Relaxed point defects in AsCa4Cl5 (C2/m)

Each is one defect in a periodic cell, named by the atoms that it adds and removes. Nearby atoms may have rearranged, and its site needn't be the most stable one. Unless it was free, the lattice is the bulk crystal's, which may come from another functional.

One interstitial H atom (As5Ca20Cl25H, charge +1), loosely relaxed in r2SCAN+rVV10:
51
Lattice="8.7398 -6.1828 -0.2855 2.1491 8.2437 -7.6627 6.5907 6.1828 7.3771" pbc="T T T"
Cl 7.673 4.066 -6.913
H 10.716 2.064 -6.527
Ca 10.333 4.255 -5.981
Cl 13.035 4.079 -5.351
Cl 4.293 6.198 -5.061
Cl 9.799 -2.071 -4.077
Cl 9.796 2.065 -4.12
Cl 9.792 6.189 -4.073
Cl 6.537 0.004 -2.871
Cl 6.516 4.126 -2.862
Cl 6.481 8.208 -2.855
Ca 9.262 -4.021 -2.177
Ca 9.236 0.034 -2.151
Ca 9.181 8.193 -2.152
Ca 9.221 4.106 -2.143
Ca 14.634 8.217 -1.538
Cl 11.957 -0.012 -1.308
Cl 11.953 4.116 -1.304
Cl 11.906 8.224 -1.323
Ca 6.005 -2.059 -1.168
Ca 6.022 2.063 -1.135
Ca 6.004 6.155 -1.095
Ca 5.989 10.258 -1.117
Cl 3.213 2.039 -1.025
As 8.729 -2.047 -0.255
As 8.734 2.06 -0.239
As 8.727 6.153 -0.228
As 8.722 10.251 -0.229
Cl 14.262 6.219 0.486
Ca 11.465 -2.059 0.634
Ca 11.454 2.053 0.642
Ca 11.455 10.271 0.648
Ca 11.446 6.154 0.654
Cl 5.528 -0.022 0.807
Cl 5.505 4.087 0.839
Cl 5.504 8.224 0.847
Ca 2.792 -0.015 0.905
Ca 8.257 0.015 1.663
Ca 8.237 4.106 1.676
Ca 8.226 8.174 1.682
Ca 8.186 12.219 1.677
Cl 10.958 -0.017 2.383
Cl 10.942 4.101 2.388
Cl 10.933 8.226 2.372
Cl 7.649 2.012 3.582
Cl 7.626 6.149 3.712
Cl 13.161 2.048 4.502
Cl 4.398 4.069 4.797
Ca 7.096 3.955 5.481
Cl 9.795 4.1 6.358
As 6.58 6.159 7.282

One interstitial H atom (As5Ca20Cl25H, charge -1), loosely relaxed in r2SCAN+rVV10:
51
Lattice="8.7398 -6.1828 -0.2855 2.1491 8.2437 -7.6627 6.5907 6.1828 7.3771" pbc="T T T"
Cl 7.654 4.069 -6.88
Ca 10.351 4.115 -6.046
Ca 1.732 6.225 -5.753
Cl 12.867 4.116 -5.117
Cl 4.447 6.262 -5.133
Cl 9.714 2.042 -4.117
Cl 9.773 6.15 -4.086
Cl 6.541 8.282 -2.885
Cl 6.421 0.09 -2.693
Cl 6.414 4.027 -2.698
Ca 9.162 0.01 -2.16
Ca 9.139 4.067 -2.159
Ca 9.248 8.258 -2.204
Cl 3.168 2.048 -1.646
Cl 11.955 -0.008 -1.402
Cl 11.95 4.092 -1.376
Ca 14.801 8.224 -1.432
Cl 11.997 8.259 -1.423
Ca 6.017 6.225 -1.159
Ca 6.052 -2.093 -1.142
Ca 6.017 10.318 -1.146
Ca 5.809 2.05 -0.705
As 8.794 -2.111 -0.302
As 8.764 6.206 -0.304
As 8.745 10.325 -0.294
As 8.708 2.038 -0.205
As 0.041 0.022 -0.011
Ca 11.482 6.189 0.506
Cl 14.273 6.191 0.493
Ca 11.474 10.37 0.521
Ca 11.462 2.001 0.558
Cl 5.534 8.289 0.791
Cl 5.612 -0.35 0.942
Ca 2.852 0.255 0.871
H 4.129 2.025 0.864
Ca 2.851 3.862 0.856
Cl 5.604 4.468 0.912
Ca 8.344 -0.091 1.649
Ca 8.308 4.153 1.637
Ca 8.301 8.267 1.625
Cl 11.056 -0.11 2.246
Cl 11.033 8.269 2.203
Cl 11.04 4.134 2.263
Cl 16.296 4.179 3.196
Cl 7.628 6.177 3.503
Cl 7.72 2.06 3.558
Cl 13.069 2.032 4.478
Cl 4.403 4.111 4.787
Ca 15.799 2.061 5.129
Ca 7.125 4.144 5.47
Cl 9.845 4.166 6.266

One interstitial H atom (As5Ca20Cl25H, atomic moments summing to 0.5 μB), loosely relaxed in r2SCAN+rVV10:
51
Lattice="8.7398 -6.1828 -0.2855 2.1491 8.2437 -7.6627 6.5907 6.1828 7.3771" pbc="T T T"
Cl 7.65 4.065 -6.864
H 11.454 2.056 -6.243
Ca 10.414 4.065 -5.998
Ca 1.686 6.205 -5.72
Cl 13.138 4.184 -5.335
Cl 4.413 6.082 -5.06
Cl 9.804 -2.043 -4.1
Cl 9.597 2.04 -4.086
Cl 9.784 6.139 -4.093
Cl 6.462 -0.016 -2.807
Cl 6.465 4.097 -2.799
Cl 6.463 8.224 -2.823
Ca 9.174 -0.009 -2.152
Ca 9.181 4.096 -2.154
Ca 9.175 8.214 -2.172
Ca 14.684 8.225 -1.464
Cl 11.919 8.208 -1.382
Cl 11.931 0.006 -1.342
Cl 11.937 4.092 -1.336
Ca 5.985 -2.078 -1.081
Ca 5.987 2.039 -1.068
Ca 5.985 6.164 -1.085
Ca 5.992 10.287 -1.087
Cl 3.196 2.037 -1.037
As 8.712 6.168 -0.251
As 8.718 10.291 -0.26
As 8.714 -2.088 -0.248
As 8.714 2.04 -0.231
Cl 14.24 6.194 0.521
Ca 11.443 -2.055 0.576
Ca 11.433 2.046 0.618
Ca 11.442 6.16 0.587
Ca 11.449 10.267 0.556
Ca 2.659 -0.014 0.942
Cl 5.467 -0.026 0.864
Cl 5.491 4.115 0.853
Cl 5.492 8.227 0.852
Ca 8.227 -0.033 1.66
Ca 8.237 4.112 1.659
Ca 8.246 8.235 1.653
Cl 10.943 -0.019 2.341
Cl 10.945 4.116 2.334
Cl 10.96 8.224 2.306
Cl 7.639 2.027 3.567
Cl 7.676 6.174 3.576
Cl 13.08 2.077 4.526
Cl 4.345 4.076 4.817
Ca 15.804 2.101 5.17
Ca 7.064 4.055 5.458
Cl 9.786 4.123 6.328
As 15.264 -0.014 6.97
